Relaxed crystal structures

MoFeGe (F-43m), relaxed in rev-vdW-DF2:
{"group": "F-43m", "cell": {"a": 5.592}, "sites": [["Mo", "4a", 0, 0, 0], ["Ge", "4b", 0.5, 0.5, 0.5], ["Fe", "4c", 0.25, 0.25, 0.25]]}

MoCoGa (F-43m), relaxed in r2SCAN+rVV10:
{"group": "F-43m", "cell": {"a": 5.566}, "sites": [["Mo", "4a", 0, 0, 0], ["Ga", "4b", 0.5, 0.5, 0.5], ["Co", "4c", 0.25, 0.25, 0.25]]}

MoS2 (R-3m), relaxed in r2SCAN+rVV10:
{"group": "R-3m", "cell": {"a": 3.175, "c": 37.428}, "sites": [["Mo", "6c", 0, 0, 0.0836], ["S", "6c", 0, 0, 0.2081], ["S", "6c", 0, 0, 0.2912]]}
